Relaxed surfaces of Th2Ir2Pt4Ga (C2/m)

Miller indices refer to the conventional cell with roughly a = 9.8 Å, b = 5.7 Å, c = 6.0 Å, beta = 94.3°. A slab's termination, or an adsorbate's site, needn't be the most stable one. Unless it was free, the lattice is the bulk crystal's, which may come from another functional.

A (001) slab (2 Ga, 4 Ir, 8 Pt and 4 Th atoms), relaxed in RPBE:
18
Lattice="5.7337 0 0 -2.8668 4.9644 0 0 0 25.6576" pbc="T T F"
Pt -1.385 4.203 7.903
Pt 1.385 4.203 7.903
Ir 0 1.824 8.096
Th 2.867 1.715 8.901
Ga 2.867 4.95 9.816
Th 0 3.212 10.778
Ir 2.867 3.122 11.537
Pt 1.486 0.736 11.767
Pt 4.247 0.736 11.767
Pt -1.38 3.722 13.891
Pt 1.38 3.722 13.891
Ir 0 1.337 14.121
Th 2.867 1.247 14.88
Ga 2.867 4.473 15.842
Th 0 2.744 16.757
Ir 2.867 2.634 17.562
Pt 1.482 0.256 17.755
Pt 4.252 0.256 17.755

A (001) slab with H added as an adsorbate (2 Ga, 1 H, 4 Ir, 8 Pt and 4 Th atoms), relaxed in RPBE with the first 12 atoms held:
19
Lattice="-2.8668 4.9644 0 -2.8668 -4.9644 0 0 0 25.6576" pbc="T T F"
Pt -4.252 -0.762 6.653
Pt -1.482 -0.762 6.653
Ir -2.867 -3.14 6.846
Th -2.867 1.715 7.651
Ga -2.867 4.95 8.566
Th -2.867 -1.753 9.528
Ir -2.867 3.122 10.287
Pt -4.247 0.736 10.517
Pt -1.486 0.736 10.517
Pt -4.247 -1.242 12.641
Pt -1.486 -1.242 12.641
Ir -2.867 -3.628 12.871
Th -2.869 1.247 13.585
Ga -2.855 4.483 14.604
Th -2.856 -2.183 15.494
Ir -2.856 2.662 16.378
Pt -4.256 0.303 16.504
Pt -1.516 0.358 16.507
H -1.053 -1.209 17.3

A (001) slab with H added as an adsorbate (2 Ga, 1 H, 4 Ir, 8 Pt and 4 Th atoms), relaxed in RPBE with the first 12 atoms held:
19
Lattice="-2.8668 4.9644 0 -2.8668 -4.9644 0 0 0 25.6576" pbc="T T F"
Pt -4.252 -0.762 6.653
Pt -1.482 -0.762 6.653
Ir -2.867 -3.14 6.846
Th -2.867 1.715 7.651
Ga -2.867 4.95 8.566
Th -2.867 -1.753 9.528
Ir -2.867 3.122 10.287
Pt -4.247 0.736 10.517
Pt -1.486 0.736 10.517
Pt -4.247 -1.242 12.641
Pt -1.486 -1.242 12.641
Ir -2.867 -3.628 12.871
Th -2.867 1.25 13.549
Ga -2.867 4.472 14.593
Th -2.867 -2.192 15.485
Ir -2.867 2.672 16.395
Pt -4.237 0.321 16.532
Pt -1.496 0.321 16.532
H -2.867 4.273 17.25

A (001) slab with H added as an adsorbate (2 Ga, 1 H, 4 Ir, 8 Pt and 4 Th atoms), relaxed in RPBE with the first 12 atoms held:
19
Lattice="-2.8668 4.9644 0 -2.8668 -4.9644 0 0 0 25.6576" pbc="T T F"
Pt -4.252 -0.762 6.653
Pt -1.482 -0.762 6.653
Ir -2.867 -3.14 6.846
Th -2.867 1.715 7.651
Ga -2.867 4.95 8.566
Th -2.867 -1.753 9.528
Ir -2.867 3.122 10.287
Pt -4.247 0.736 10.517
Pt -1.486 0.736 10.517
Pt -4.247 -1.242 12.641
Pt -1.486 -1.242 12.641
Ir -2.867 -3.628 12.871
Th -2.867 1.243 13.616
Ga -2.867 4.471 14.565
Th -2.867 -2.236 15.504
Ir -2.867 2.683 16.372
Pt -4.298 0.212 16.553
Pt -1.436 0.212 16.553
H -2.867 1.143 17.336

A (001) slab with CH3 added as an adsorbate (1 C, 2 Ga, 3 H, 4 Ir, 8 Pt and 4 Th atoms), relaxed in RPBE with the first 12 atoms held:
22
Lattice="-2.8668 4.9644 0 -2.8668 -4.9644 0 0 0 25.6576" pbc="T T F"
Pt -4.252 -0.762 6.653
Pt -1.482 -0.762 6.653
Ir -2.867 -3.14 6.846
Th -2.867 1.715 7.651
Ga -2.867 4.95 8.566
Th -2.867 -1.753 9.528
Ir -2.867 3.122 10.287
Pt -4.247 0.736 10.517
Pt -1.486 0.736 10.517
Pt -4.247 -1.242 12.641
Pt -1.486 -1.242 12.641
Ir -2.867 -3.628 12.871
Th -2.867 1.236 13.61
Ga -2.867 4.474 14.601
Th -2.867 -2.168 15.542
Pt -4.245 0.382 16.473
Pt -1.499 0.387 16.469
Ir -2.877 2.814 16.502
C -2.9 2.711 18.639
H -2.988 1.692 19.035
H -1.965 3.161 19.004
H -3.742 3.318 19.001
